Relaxed structures: In0.3125Ga0.6875As0.125Sb0.875/In0.5Al0.5As0.5Sb0.5 on GaSb(001)

Each layer is strained to the substrate's lattice, and an alloy is one quasirandom cell.

A superlattice of the two layers (Al12As15Ga15In21Sb33), relaxed in r2SCAN:
96
Lattice="8.6394 0 0 0 8.6394 0 0 0 37.0744" pbc="T T T"
Ga 4.363 4.413 0.71
Ga 8.576 4.359 0.703
Ga 4.327 8.544 0.703
In 8.623 8.612 0.81
Sb 2.145 4.347 2.138
Sb 6.476 4.438 2.325
Sb 2.285 8.603 2.324
Sb 6.349 8.496 2.4
In 2.166 2.219 3.896
In 6.473 2.159 3.932
In 2.239 6.407 4.007
Ga 6.391 6.452 4.067
As 4.386 6.384 5.543
Sb 4.301 2.254 5.621
Sb 8.576 6.487 5.608
Sb 0.021 2.127 5.656
Ga 4.331 4.434 7.049
Ga 8.633 4.321 7.114
In 4.243 8.534 7.112
Ga 0.087 8.614 7.203
Sb 6.456 4.336 8.603
Sb 2.184 4.352 8.59
As 2.087 8.619 8.679
Sb 6.555 8.629 8.697
Ga 2.16 2.092 10.07
Ga 6.464 2.192 10.143
Ga 2.145 6.559 10.078
Ga 6.477 6.453 10.158
Sb 8.636 2.247 11.64
Sb 0.01 6.409 11.607
Sb 4.298 6.506 11.631
Sb 4.31 2.134 11.657
Ga 4.3 4.333 13.141
Ga 0.005 4.364 13.232
Ga 4.348 8.626 13.206
In 8.592 8.616 13.261
Sb 2.192 4.354 14.704
Sb 6.428 4.424 14.726
Sb 2.266 8.61 14.769
Sb 6.355 8.539 14.901
In 2.204 2.173 16.402
In 6.446 2.216 16.42
Ga 6.333 6.428 16.49
In 2.303 6.471 16.52
Sb 8.541 6.409 17.96
Sb 0.018 2.236 18.088
As 4.424 6.482 18.108
Sb 4.315 2.163 18.176
Al 4.279 4.442 19.524
Al 0.086 4.369 19.614
Al 4.354 8.528 19.57
In 8.604 8.596 19.679
As 2.211 4.393 20.89
Sb 6.468 4.278 21.048
As 2.307 8.57 20.964
As 6.327 0.015 21.084
In 2.239 2.18 22.377
Al 6.413 2.037 22.487
In 2.266 6.458 22.548
In 6.38 6.552 22.687
Sb 8.586 2.102 23.984
Sb 4.389 2.224 24.157
Sb 0.048 6.529 24.214
As 4.278 6.424 24.253
Al 4.34 4.422 25.654
In 8.592 4.246 25.761
In 4.263 8.572 25.779
In 0.095 0.079 25.901
Sb 2.28 4.23 27.284
As 2.22 0.072 27.423
Sb 6.335 4.354 27.399
Sb 6.458 8.61 27.51
Al 2.318 2.07 28.825
Al 6.315 2.187 28.931
In 2.19 6.529 28.903
Al 6.452 6.449 29.045
Sb 0.033 2.246 30.216
As 4.278 2.126 30.348
As 8.575 6.407 30.342
As 4.387 6.51 30.439
Al 4.233 4.3 31.633
Al 4.328 0.022 31.761
Al 0.103 4.408 31.754
In 8.611 8.592 31.828
Sb 6.438 4.238 33.117
As 2.216 4.347 33.051
As 6.337 0.07 33.228
As 2.284 8.625 33.15
In 2.197 2.191 34.615
Al 6.434 2.074 34.651
In 2.322 6.458 34.66
In 6.321 6.529 34.721
Sb 8.545 2.216 36.23
Sb 0.012 6.43 36.204
Sb 4.408 2.158 36.336
As 4.31 6.479 36.396
